Relaxed structures from a DFT study of Co at the (11-23)[1-100] symmetric tilt grain boundary in hcp Ru

They can include metastable forms and reference structures, such as a clean host or a free molecule. Learned potentials proposed many of the starting structures, and made any amorphous part.

A bicrystal and its third vector (CoRu155, net moment 2.1 μB), relaxed in r2SCAN:
156
Lattice="7.0255 -5.8839 0.007 7.0255 5.8839 0.0049 0.022 -0.0047 26.0159" pbc="T T T"
Ru 9.367 -3.165 0.007
Ru 1.207 0.244 0.578
Ru 5.888 0.242 0.577
Ru 10.576 0.243 0.578
Ru 6.912 -2.15 1.217
Ru 4.571 3.734 1.21
Ru 9.254 3.736 1.211
Ru 6.073 -4.637 1.685
Ru 3.732 1.248 1.689
Ru 8.417 1.249 1.688
Ru 4.517 -1.297 2.027
Ru 9.2 -1.295 2.038
Ru 6.86 4.588 2.031
Ru 8.396 -3.76 2.566
Ru 6.055 2.123 2.56
Ru 10.738 2.122 2.56
Ru 2.163 -0.337 3.08
Ru 6.848 -0.335 3.089
Ru 11.529 -0.336 3.092
Ru 6.06 -2.787 3.603
Ru 3.719 3.096 3.599
Ru 8.402 3.098 3.598
Ru 6.856 -5.28 4.088
Ru 4.516 0.607 4.081
Ru 9.199 0.607 4.08
Ru 3.722 -1.873 4.537
Ru 6.063 4.006 4.544
Ru 8.405 -1.877 4.55
Ru 2.16 1.541 5.033
Ru 6.846 1.543 5.032
Ru 11.527 1.542 5.034
Ru 1.385 -0.928 5.527
Ru 6.068 -0.929 5.538
Ru 10.751 -0.933 5.544
Ru 6.852 -3.407 6.026
Ru 4.51 2.479 6.023
Ru 9.194 2.474 6.022
Ru 3.72 0.002 6.51
Ru 8.404 -0.004 6.511
Ru 13.086 -0.003 6.509
Ru 4.51 -2.48 6.995
Ru 9.195 -2.481 7.007
Ru 6.85 3.4 7.001
Ru 1.383 0.926 7.486
Ru 6.067 0.926 7.491
Ru 10.752 0.927 7.491
Ru 2.161 -1.534 7.986
Ru 6.846 -1.544 7.991
Ru 11.524 -1.545 8
Ru 6.066 -4.012 8.467
Ru 3.722 1.868 8.487
Ru 8.404 1.875 8.478
Ru 4.519 -0.609 8.936
Ru 9.196 -0.611 8.947
Ru 6.857 5.275 8.941
Ru 3.72 -3.097 9.413
Ru 8.403 -3.089 9.438
Ru 6.055 2.784 9.423
Ru 2.164 0.332 9.927
Ru 6.834 0.327 9.945
Ru 11.547 0.334 9.937
Ru 6.057 -2.134 10.475
Ru 10.722 -2.126 10.484
Ru 8.402 3.759 10.455
Ru 6.832 -4.609 10.974
Ru 4.494 1.296 11.008
Ru 9.212 1.298 10.98
Ru 3.726 -1.24 11.317
Ru 8.407 -1.241 11.324
Ru 6.08 4.624 11.332
Ru 4.557 -3.734 11.803
Co 9.232 -3.741 11.754
Ru 6.925 2.145 11.802
Ru 10.59 -0.258 12.423
Ru 1.251 -0.194 12.418
Ru 5.907 -0.249 12.429
Ru 7.112 -2.75 13.023
Ru 9.362 3.167 12.993
Ru 4.75 3.161 13.053
Ru 3.511 -0.265 13.596
Ru 8.175 -0.259 13.607
Ru 12.871 -0.252 13.59
Ru 4.844 -3.739 14.203
Ru 9.547 -3.746 14.153
Ru 7.176 2.14 14.224
Ru 5.696 -1.268 14.689
Ru 10.361 -1.255 14.689
Ru 8.008 4.635 14.688
Ru 7.238 -4.604 15.031
Ru 4.903 1.273 15.031
Ru 9.578 1.284 15.027
Ru 8.051 -2.152 15.553
Ru 3.352 -2.134 15.551
Ru 5.693 3.749 15.572
Ru 2.557 0.328 16.07
Ru 7.25 0.321 16.089
Ru 11.929 0.328 16.084
Ru 5.693 -3.107 16.594
Ru 3.342 2.774 16.576
Ru 8.036 2.78 16.596
Ru 4.898 -0.622 17.07
Ru 9.578 -0.618 17.082
Ru 7.236 5.267 17.081
Ru 8.029 -4.02 17.545
Ru 5.685 1.86 17.539
Ru 10.371 1.864 17.541
Ru 2.566 -1.551 18.024
Ru 7.249 -1.555 18.035
Ru 11.928 -1.56 18.036
Ru 3.341 0.917 18.521
Ru 8.026 0.916 18.529
Ru 12.708 0.915 18.529
Ru 4.899 -2.488 19.012
Ru 9.583 -2.491 19.019
Ru 7.24 3.394 19.016
Ru 1.006 -0.01 19.508
Ru 5.689 -0.01 19.507
Ru 10.371 -0.009 19.507
Ru 7.241 -3.416 20.004
Ru 4.898 2.468 19.996
Ru 9.583 2.471 19.998
Ru 3.342 -0.938 20.48
Ru 8.025 -0.937 20.492
Ru 12.708 -0.938 20.493
Ru 2.565 1.531 20.982
Ru 7.248 1.531 20.983
Ru 11.931 1.531 20.983
Ru 5.688 -1.887 21.48
Ru 10.371 -1.886 21.478
Ru 8.029 3.997 21.472
Ru 7.236 -5.286 21.944
Ru 4.894 0.596 21.937
Ru 9.578 0.597 21.937
Ru 8.033 -2.798 22.426
Ru 5.69 3.087 22.419
Ru 10.374 3.087 22.42
Ru 2.562 -0.344 22.928
Ru 7.247 -0.346 22.94
Ru 11.93 -0.344 22.94
Ru 5.696 -3.769 23.452
Ru 3.356 2.115 23.458
Ru 8.039 2.115 23.458
Ru 4.893 -1.304 23.981
Ru 9.576 -1.305 23.992
Ru 7.234 4.579 23.984
Ru 8.02 -4.646 24.335
Ru 5.679 1.239 24.328
Ru 10.36 1.24 24.329
Ru 7.181 -2.158 24.814
Ru 4.839 3.727 24.807
Ru 9.523 3.726 24.807
Ru 3.519 0.237 25.438
Ru 8.202 0.232 25.44
Ru 12.889 0.234 25.44
Ru 4.706 -3.17 26.01
Ru 7.048 2.715 26.015
